Relaxed structures: P42/mnm CoGa3(111) on Fm-3m Cu(111)

1 cell of CoGa3(111) on 12 of Cu(111), with [10-1] along [1-21]; the film is strained by +0.4% and −1.7% in the plane and +0.5% along its normal. The learned potential PET-MAD placed the film on the substrate, for up to three pairs of terminations. DFT then relaxed up to 6 Å on each side of the interface, with the rest of the substrate held and the rest of the film rigid, and the same atoms of each slab alone.

The interface (16 Co, 72 Cu and 48 Ga atoms), relaxed in r2SCAN+rVV10:
136
Lattice="0 8.7432 0 -7.5718 -4.3716 0 0 0 40.32" pbc="T T F"
Cu -5.047 -1.462 7.348
Cu -6.309 0.724 7.348
Cu -3.785 0.724 7.348
Cu -1.261 0.724 7.348
Cu -5.047 2.909 7.348
Cu -2.523 2.909 7.348
Cu 0.001 2.909 7.348
Cu -6.309 5.095 7.348
Cu -3.785 5.095 7.348
Cu -1.261 5.095 7.348
Cu -2.523 7.281 7.348
Cu 0.001 7.281 7.348
Cu -6.31 -0.734 9.376
Cu -3.786 -0.734 9.376
Cu -5.048 1.452 9.376
Cu -2.524 1.452 9.376
Cu 0 1.452 9.376
Cu -6.31 3.638 9.376
Cu -3.786 3.638 9.376
Cu -1.262 3.638 9.376
Cu -5.048 5.823 9.376
Cu -2.524 5.823 9.376
Cu 0 5.823 9.376
Cu -1.262 8.009 9.376
Cu -7.567 -4.369 11.408
Cu -6.305 -2.184 11.408
Cu -3.781 -2.184 11.408
Cu -7.567 0.002 11.408
Cu -5.043 0.002 11.408
Cu -2.519 0.002 11.408
Cu -6.305 2.188 11.408
Cu -3.781 2.188 11.408
Cu -1.257 2.188 11.408
Cu -5.043 4.374 11.408
Cu -2.519 4.374 11.408
Cu -1.257 6.559 11.408
Cu -5.071 -1.455 13.443
Cu -3.788 0.73 13.421
Cu -1.25 0.719 13.439
Cu -5.03 2.919 13.441
Cu -3.77 5.128 13.441
Cu -2.515 7.282 13.441
Cu -6.32 0.716 13.487
Cu -7.548 2.893 13.478
Cu -2.501 2.94 13.452
Cu -0.004 2.924 13.486
Cu -6.31 5.095 13.456
Cu -1.242 5.107 13.501
Cu -3.807 -0.741 15.424
Cu -2.521 1.468 15.417
Cu -5.064 -2.909 15.471
Cu -5.056 1.453 15.465
Cu -0.002 1.456 15.502
Cu -6.256 3.628 15.51
Cu -3.769 3.721 15.458
Cu -2.484 5.848 15.529
Cu -1.23 7.987 15.471
Cu -6.334 -0.737 15.587
Cu -1.252 3.674 15.605
Cu -7.549 1.446 15.65
Cu -2.533 -0.016 17.362
Cu -3.796 2.294 17.354
Cu -5.006 0.023 17.516
Cu -1.286 2.131 17.526
Cu -7.509 4.328 17.478
Cu -3.809 6.505 17.454
Cu -6.303 -2.217 17.595
Cu -5.071 4.439 17.608
Cu -6.285 2.214 17.674
Cu -2.542 4.42 17.666
Cu -1.26 6.567 17.7
Cu -0.002 4.344 17.894
Ga -3.509 -1.008 19.414
Ga -1.255 0.294 19.411
Co -3.363 1.306 19.432
Ga -5.685 0.799 19.714
Ga -1.802 3.096 19.699
Ga -4.538 3.311 19.668
Ga -6.572 -1.896 19.997
Co -6.636 4.449 20.018
Co -4.422 5.721 19.998
Ga -7.513 2.426 20.739
Co -0.118 4.412 20.668
Ga -2.239 5.498 20.738
Ga -3.245 1.101 21.666
Ga -4.404 -1.546 21.815
Ga -0.359 0.789 21.821
Ga -5.242 4.595 21.929
Ga -6.252 0.328 22.553
Ga -1.052 3.324 22.567
Co -0.853 5.712 22.887
Ga -1.99 -1.061 23.295
Ga -6.779 2.854 23.526
Co -4.165 -0.043 23.587
Co -1.788 1.327 23.586
Ga -2.976 5.041 23.552
Ga -3.956 2.34 23.917
Co -5.096 4.317 24.251
Ga -7.238 -3.329 24.509
Ga -4.943 -2.025 24.527
Ga -0.654 5.37 25.223
Ga -5.475 0.585 25.395
Ga -1.686 2.771 25.396
Ga -2.725 0.176 25.564
Ga -5.998 3.198 26.261
Ga -3.705 4.508 26.272
Co -5.845 -3.146 26.521
Ga -6.984 -1.185 26.99
Ga -4.184 -1.647 27.199
Ga -0.4 0.542 27.199
Co -6.799 1.216 27.203
Co -1.574 4.241 27.197
Ga -1.387 6.641 27.41
Co -2.533 -0.133 27.884
Ga -4.697 0.904 28.244
Ga -2.343 2.26 28.252
Ga -5.687 5.326 28.829
Ga -6.645 2.673 28.995
Ga -2.918 4.837 28.986
Ga -0.167 4.5 29.171
Ga -3.462 -1.253 29.862
Ga -1.102 0.105 29.864
Co -3.268 1.139 30.2
Co -6.537 4.184 30.721
Co -4.269 5.493 30.721
Ga -4.404 3.108 30.765
Ga -6.427 -2.14 31.188
Ga -5.334 0.447 31.167
Ga -1.634 2.58 31.168
Co -0.023 4.263 31.408
Ga -2.128 5.248 31.644
Ga -7.388 2.204 31.66
Ga -2.719 0.192 32.359
Ga -4.093 -1.836 32.709
Ga -0.278 0.362 32.715
Ga -5.277 4.621 33.017

The strained slab of P42/mnm CoGa3(111) alone (16 Co and 48 Ga atoms), relaxed in r2SCAN+rVV10:
64
Lattice="0 8.7432 0 -7.5718 -4.3716 0 0 0 26.88" pbc="T T F"
Ga -3.629 -1.046 6.488
Ga -1.168 0.353 6.493
Co -3.308 1.26 6.735
Ga -4.529 3.344 6.8
Ga -1.753 3.011 6.923
Ga -5.603 0.774 6.955
Ga -6.515 -1.939 7.232
Co -6.635 4.447 7.431
Co -4.416 5.721 7.436
Ga -7.445 2.367 8.006
Co -0.065 4.355 7.976
Ga -2.211 5.403 8.019
Ga -3.218 1.084 8.957
Ga -4.295 -1.47 9.097
Ga -0.463 0.753 9.094
Ga -5.23 4.563 9.288
Ga -6.228 0.293 9.872
Ga -1.01 3.298 9.89
Co -0.828 5.69 10.197
Ga -1.958 -1.085 10.676
Ga -6.768 2.843 10.845
Co -4.137 -0.039 10.927
Co -1.782 1.315 10.932
Ga -2.956 5.032 10.864
Ga -3.935 2.33 11.248
Co -5.079 4.305 11.589
Ga -7.221 -3.333 11.842
Ga -4.926 -2.03 11.86
Ga -0.636 5.366 12.555
Ga -5.457 0.58 12.727
Ga -1.668 2.767 12.728
Ga -2.708 0.172 12.896
Ga -5.981 3.194 13.594
Ga -3.688 4.504 13.604
Co -5.827 -3.151 13.853
Ga -6.967 -1.189 14.323
Ga -4.166 -1.652 14.532
Ga -0.383 0.538 14.531
Co -6.781 1.212 14.536
Co -1.557 4.237 14.53
Ga -1.369 6.637 14.742
Co -2.515 -0.138 15.216
Ga -4.68 0.9 15.577
Ga -2.326 2.256 15.584
Ga -5.67 5.321 16.161
Ga -6.628 2.669 16.328
Ga -2.901 4.833 16.319
Ga -0.15 4.496 16.503
Ga -3.444 -1.257 17.194
Ga -1.084 0.101 17.196
Co -3.25 1.135 17.532
Ga -4.386 3.104 18.097
Co -6.519 4.18 18.053
Co -4.251 5.489 18.053
Ga -6.409 -2.144 18.52
Ga -5.317 0.443 18.499
Ga -1.617 2.576 18.5
Co -0.005 4.259 18.741
Ga -7.37 2.2 18.992
Ga -2.11 5.244 18.977
Ga -2.702 0.188 19.692
Ga -4.075 -1.84 20.042
Ga -0.26 0.358 20.048
Ga -5.259 4.617 20.349

The interface (16 Co, 72 Cu and 48 Ga atoms), relaxed in r2SCAN+rVV10:
136
Lattice="0 8.7432 0 -7.5718 -4.3716 0 0 0 38.4" pbc="T T F"
Cu -5.047 -1.462 6.537
Cu -6.309 0.724 6.537
Cu -3.785 0.724 6.537
Cu -1.261 0.724 6.537
Cu -5.047 2.909 6.537
Cu -2.523 2.909 6.537
Cu 0.001 2.909 6.537
Cu -6.309 5.095 6.537
Cu -3.785 5.095 6.537
Cu -1.261 5.095 6.537
Cu -2.523 7.281 6.537
Cu 0.001 7.281 6.537
Cu -6.31 -0.734 8.565
Cu -3.786 -0.734 8.565
Cu -5.048 1.452 8.565
Cu -2.524 1.452 8.565
Cu 0 1.452 8.565
Cu -6.31 3.638 8.565
Cu -3.786 3.638 8.565
Cu -1.262 3.638 8.565
Cu -5.048 5.823 8.565
Cu -2.524 5.823 8.565
Cu 0 5.823 8.565
Cu -1.262 8.009 8.565
Cu -7.567 -4.369 10.597
Cu -6.305 -2.184 10.597
Cu -3.781 -2.184 10.597
Cu -7.567 0.002 10.597
Cu -5.043 0.002 10.597
Cu -2.519 0.002 10.597
Cu -6.305 2.188 10.597
Cu -3.781 2.188 10.597
Cu -1.257 2.188 10.597
Cu -5.043 4.374 10.597
Cu -2.519 4.374 10.597
Cu -1.257 6.559 10.597
Cu -7.553 -1.479 12.627
Cu -5.031 -1.47 12.63
Cu -2.499 -1.437 12.64
Cu -6.315 0.727 12.646
Cu -3.805 0.731 12.625
Cu -2.522 2.906 12.623
Cu -3.76 5.107 12.636
Cu -1.232 5.108 12.626
Cu -1.255 0.716 12.653
Cu -7.557 2.923 12.714
Cu -5.06 2.911 12.669
Cu -6.295 5.074 12.664
Cu -2.555 1.435 14.636
Cu -1.24 3.633 14.607
Cu -2.449 5.871 14.642
Cu -7.559 -2.953 14.685
Cu -6.291 -0.743 14.654
Cu -3.778 -0.716 14.659
Cu -5.092 1.454 14.715
Cu -3.783 3.652 14.653
Cu -5.017 5.798 14.672
Cu -7.558 1.471 14.757
Cu -1.222 8.023 14.799
Cu -6.285 3.652 14.871
Cu -6.264 -2.248 16.644
Cu -1.318 2.164 16.616
Cu -2.501 4.445 16.589
Cu -3.704 6.539 16.611
Cu -5.081 -0.041 16.739
Cu -2.498 -0.012 16.746
Cu -3.838 2.187 16.671
Cu -0.01 4.359 16.696
Cu -6.356 2.158 16.946
Cu -7.562 -4.344 17.022
Cu -4.989 4.366 16.969
Cu -1.25 6.594 16.968
Ga -2.687 3.221 18.549
Ga -4.845 -1.888 18.631
Ga -7.507 -1.667 18.556
Ga -3.836 0.637 18.65
Ga -0.311 5.348 19.041
Ga -5.496 2.556 19.222
Co -0.165 7.691 19.5
Ga -2.396 6.999 19.741
Ga -1.363 0.914 20.009
Ga -6.128 4.978 19.972
Co -1.163 3.42 20.395
Co -3.47 2.048 20.475
Ga -3.312 4.439 20.811
Co -4.462 -2.315 20.933
Ga -6.617 -1.293 21.271
Ga -4.178 0.012 21.298
Ga -0.07 7.584 21.866
Ga -0.928 5.039 21.999
Ga -4.936 2.626 22.115
Ga -2.001 2.263 22.314
Ga -5.385 5.301 22.892
Ga -3.024 6.642 22.899
Co -5.19 -1.05 23.232
Ga -6.344 0.933 23.738
Ga -7.339 -1.689 23.922
Ga -3.551 0.493 23.922
Co -6.166 3.357 23.926
Co -0.941 6.382 23.92
Ga -0.753 0.038 24.133
Co -1.895 1.998 24.601
Ga -4.03 3.093 24.845
Ga -1.735 4.397 24.863
Ga -5.017 -1.322 25.558
Ga -6.049 4.822 25.732
Ga -2.267 7.007 25.731
Ga -7.089 2.227 25.9
Ga -2.79 0.878 26.597
Ga -0.497 2.188 26.608
Co -2.636 3.276 26.857
Ga -3.773 5.245 27.285
Co -5.933 -2.462 27.512
Co -3.586 -1.111 27.515
Ga -4.766 2.582 27.576
Ga -0.971 4.767 27.585
Ga -5.758 -0.065 27.789
Co -6.893 1.907 28.227
Ga -6.696 4.303 28.573
Ga -1.492 7.312 28.568
Ga -2.485 3.009 29.144
Ga -7.265 -1.845 29.313
Ga -3.465 0.346 29.319
Ga -4.493 -2.257 29.501
Ga -5.5 2.172 30.384
Ga -0.249 5.202 30.389
Co -0.078 7.589 30.484
Co -3.3 1.86 31.008
Co -1.08 3.141 31.005
Ga -1.198 0.785 31.175
Ga -5.98 4.59 31.471
Ga -2.103 6.829 31.469
Ga -3.186 4.226 31.61
Co -4.382 -2.441 31.751
Ga -6.533 -1.473 31.921
Ga -4.136 -0.097 31.939

The strained slab of P42/mnm CoGa3(111) alone (16 Co and 48 Ga atoms), relaxed in r2SCAN+rVV10:
64
Lattice="0 8.7432 0 -7.5718 -4.3716 0 0 0 26.88" pbc="T T F"
Ga -2.379 2.875 6.642
Ga -7.454 -1.696 6.792
Ga -3.471 0.619 6.777
Ga -5.101 -1.157 7.162
Ga -5.578 2.251 7.888
Ga -0.26 5.327 7.9
Co -0.091 7.644 8.113
Ga -6.04 4.944 8.267
Ga -2.359 7.083 8.254
Ga -1.251 0.901 8.476
Co -3.435 2.047 8.776
Co -1.142 3.361 8.789
Ga -3.292 4.435 8.826
Co -4.439 -2.322 9.241
Ga -6.598 -1.325 9.67
Ga -4.196 0.045 9.667
Ga -7.55 3.07 10.354
Ga -4.797 2.724 10.521
Ga -1.058 4.892 10.521
Ga -2.027 2.237 10.7
Ga -5.328 5.295 11.278
Ga -3.002 6.648 11.264
Co -5.159 -1.071 11.626
Ga -6.3 0.921 12.09
Ga -7.303 -1.726 12.333
Ga -3.515 0.457 12.334
Co -6.129 3.32 12.338
Co -0.905 6.345 12.332
Ga -0.717 0.002 12.544
Co -1.859 1.961 13.013
Ga -3.994 3.057 13.256
Ga -1.699 4.361 13.274
Ga -4.981 -1.358 13.97
Ga -6.013 4.786 14.143
Ga -2.23 6.971 14.142
Ga -7.053 2.191 14.311
Ga -2.754 0.842 15.008
Ga -0.461 2.151 15.019
Co -2.6 3.24 15.268
Ga -3.737 5.209 15.696
Co -5.896 -2.499 15.923
Co -3.55 -1.148 15.927
Ga -4.729 2.545 15.987
Ga -0.935 4.73 15.997
Ga -5.722 -0.101 16.201
Co -6.857 1.87 16.639
Ga -6.66 4.266 16.985
Ga -1.456 7.275 16.979
Ga -2.449 2.972 17.556
Ga -7.229 -1.882 17.724
Ga -3.429 0.309 17.73
Ga -4.457 -2.293 17.913
Ga -5.464 2.135 18.796
Ga -0.213 5.166 18.801
Co -0.042 7.552 18.895
Co -3.263 1.824 19.419
Co -1.044 3.105 19.417
Ga -1.161 0.749 19.586
Ga -5.944 4.554 19.883
Ga -2.067 6.793 19.881
Ga -3.15 4.189 20.022
Co -4.346 -2.478 20.163
Ga -6.497 -1.51 20.332
Ga -4.1 -0.133 20.35

The interface (16 Co, 72 Cu and 48 Ga atoms), relaxed in r2SCAN+rVV10:
136
Lattice="0 8.7432 0 -7.5718 -4.3716 0 0 0 40.32" pbc="T T F"
Cu -5.047 -1.462 7.396
Cu -6.309 0.724 7.396
Cu -3.785 0.724 7.396
Cu -1.261 0.724 7.396
Cu -5.047 2.909 7.396
Cu -2.523 2.909 7.396
Cu 0.001 2.909 7.396
Cu -6.309 5.095 7.396
Cu -3.785 5.095 7.396
Cu -1.261 5.095 7.396
Cu -2.523 7.281 7.396
Cu 0.001 7.281 7.396
Cu -6.31 -0.734 9.424
Cu -3.786 -0.734 9.424
Cu -5.048 1.452 9.424
Cu -2.524 1.452 9.424
Cu 0 1.452 9.424
Cu -6.31 3.638 9.424
Cu -3.786 3.638 9.424
Cu -1.262 3.638 9.424
Cu -5.048 5.823 9.424
Cu -2.524 5.823 9.424
Cu 0 5.823 9.424
Cu -1.262 8.009 9.424
Cu -7.567 -4.369 11.456
Cu -6.305 -2.184 11.456
Cu -3.781 -2.184 11.456
Cu -7.567 0.002 11.456
Cu -5.043 0.002 11.456
Cu -2.519 0.002 11.456
Cu -6.305 2.188 11.456
Cu -3.781 2.188 11.456
Cu -1.257 2.188 11.456
Cu -5.043 4.374 11.456
Cu -2.519 4.374 11.456
Cu -1.257 6.559 11.456
Cu -5.046 -1.455 13.519
Cu -2.546 -1.456 13.496
Cu -7.549 -1.433 13.49
Cu -6.29 0.736 13.545
Cu -1.256 0.732 13.488
Cu -7.567 2.911 13.489
Cu -5.028 2.884 13.502
Cu -2.491 2.906 13.494
Cu -6.295 5.1 13.489
Cu -3.781 5.091 13.488
Cu -1.251 5.116 13.512
Cu -3.788 0.73 13.551
Cu -7.549 -2.872 15.49
Cu -1.291 -0.746 15.483
Cu -6.274 3.614 15.492
Cu -3.743 3.604 15.498
Cu -1.23 3.668 15.542
Cu -5.024 5.824 15.545
Cu -2.549 5.833 15.537
Cu -6.283 -0.713 15.6
Cu -3.814 -0.731 15.61
Cu -2.498 1.441 15.565
Cu -7.538 1.479 15.585
Cu -5.055 1.461 15.71
Cu -7.57 -4.364 17.36
Cu -4.971 4.3 17.486
Cu -2.54 4.412 17.54
Cu -1.274 6.483 17.527
Cu -6.245 -2.185 17.588
Cu -7.563 -0.01 17.628
Cu -2.541 -0.048 17.615
Cu -3.729 2.178 17.648
Cu -1.246 2.211 17.586
Cu -3.809 -2.154 17.706
Cu -5.044 0.003 17.823
Cu -6.306 2.197 18.008
Ga -6.324 4.809 19.355
Ga -0.934 7.911 19.372
Ga -7.482 -1.553 19.649
Ga -2.414 1.367 19.67
Co -2.068 3.652 19.8
Ga -4.412 3.117 19.921
Ga -0.415 5.411 19.891
Ga -3.223 5.687 19.949
Ga -5.279 0.442 20.379
Co -5.371 -2.019 20.539
Co -3.092 -0.692 20.54
Co -6.439 2.471 21.087
Ga -5.991 4.792 21.762
Ga -1.097 7.65 21.765
Ga -1.957 3.449 22.076
Ga -6.728 -1.26 22.249
Ga -3.076 0.853 22.256
Ga -3.955 -1.857 22.463
Ga -7.254 1.249 23.029
Ga -4.955 2.602 23.023
Co -7.124 3.643 23.495
Ga -0.699 1.286 23.814
Co -2.876 2.28 24.089
Co -0.5 3.678 24.075
Ga -5.5 5.146 24.276
Ga -1.656 7.339 24.274
Ga -2.674 4.666 24.364
Co -3.808 -2.097 24.807
Ga -5.966 -1.036 25.069
Ga -3.689 0.299 25.051
Ga -6.944 3.318 25.765
Ga -4.177 2.913 25.938
Ga -0.388 5.101 25.937
Ga -1.41 2.515 26.106
Ga -4.671 5.53 26.814
Ga -2.39 6.861 26.803
Co -4.544 -0.816 27.063
Ga -5.673 1.152 27.532
Ga -6.677 -1.508 27.716
Ga -2.882 0.69 27.733
Co -5.485 3.538 27.739
Co -0.267 6.551 27.723
Ga -0.075 0.206 28.002
Co -1.229 2.181 28.419
Ga -3.408 3.215 28.83
Ga -1.044 4.585 28.785
Ga -4.403 -1.095 29.363
Ga -1.602 7.154 29.513
Ga -5.348 4.976 29.559
Ga -6.414 2.398 29.725
Ga -7.374 -1.933 30.365
Ga -2.157 1.078 30.439
Co -1.956 3.483 30.714
Co -2.964 -0.929 31.202
Co -5.232 -2.242 31.284
Ga -3.085 5.454 31.339
Ga -0.317 4.884 31.726
Ga -5.02 0.169 31.83
Ga -3.974 2.687 31.857
Co -6.287 2.192 31.969
Ga -0.845 7.608 32.148
Ga -5.976 4.476 32.217
Ga -6.758 -1.779 32.995
Ga -1.692 2.347 32.986

The strained slab of P42/mnm CoGa3(111) alone (16 Co and 48 Ga atoms), relaxed in r2SCAN+rVV10:
64
Lattice="0 8.7432 0 -7.5718 -4.3716 0 0 0 28" pbc="T T F"
Ga -1.007 7.87 6.988
Ga -6.37 4.833 7.124
Ga -2.34 1.39 7.648
Ga -7.527 -1.555 7.654
Co -2.083 3.688 7.886
Ga -0.507 5.448 7.94
Ga -3.268 5.734 7.947
Ga -4.359 3.165 8.017
Ga -5.211 0.356 8.446
Co -5.42 -2.048 8.552
Co -3.022 -0.669 8.557
Co -6.348 2.36 9.098
Ga -6.087 4.731 9.639
Ga -0.937 7.753 9.573
Ga -1.945 3.448 10.124
Ga -6.716 -1.304 10.286
Ga -2.982 0.85 10.272
Ga -3.952 -1.822 10.443
Ga -7.27 1.224 11.009
Ga -4.916 2.575 11.034
Co -7.087 3.602 11.482
Ga -0.656 1.237 11.889
Co -2.836 2.261 12.114
Co -0.475 3.647 12.095
Ga -1.657 7.309 12.141
Ga -5.448 5.124 12.189
Ga -2.641 4.641 12.429
Co -3.781 -2.115 12.803
Ga -3.663 0.282 13.046
Ga -5.939 -1.054 13.064
Ga -6.917 3.301 13.76
Ga -4.15 2.895 13.933
Ga -0.362 5.083 13.932
Ga -1.383 2.498 14.101
Ga -4.644 5.513 14.809
Ga -2.364 6.843 14.798
Co -4.518 -0.834 15.058
Ga -5.647 1.134 15.528
Ga -6.651 -1.526 15.711
Ga -2.855 0.673 15.729
Co -5.459 3.52 15.735
Co -0.241 6.534 15.718
Ga -0.048 0.189 15.997
Co -1.202 2.163 16.414
Ga -3.381 3.197 16.826
Ga -1.017 4.568 16.78
Ga -4.377 -1.113 17.359
Ga -1.576 7.136 17.509
Ga -5.321 4.959 17.555
Ga -6.388 2.381 17.72
Ga -7.347 -1.951 18.361
Ga -2.13 1.061 18.434
Co -1.93 3.465 18.709
Co -2.937 -0.947 19.197
Co -5.205 -2.259 19.279
Ga -3.058 5.436 19.335
Ga -0.291 4.867 19.722
Ga -4.993 0.152 19.826
Ga -3.947 2.669 19.852
Co -6.26 2.174 19.965
Ga -0.818 7.59 20.143
Ga -5.949 4.458 20.212
Ga -6.731 -1.796 20.99
Ga -1.665 2.33 20.982
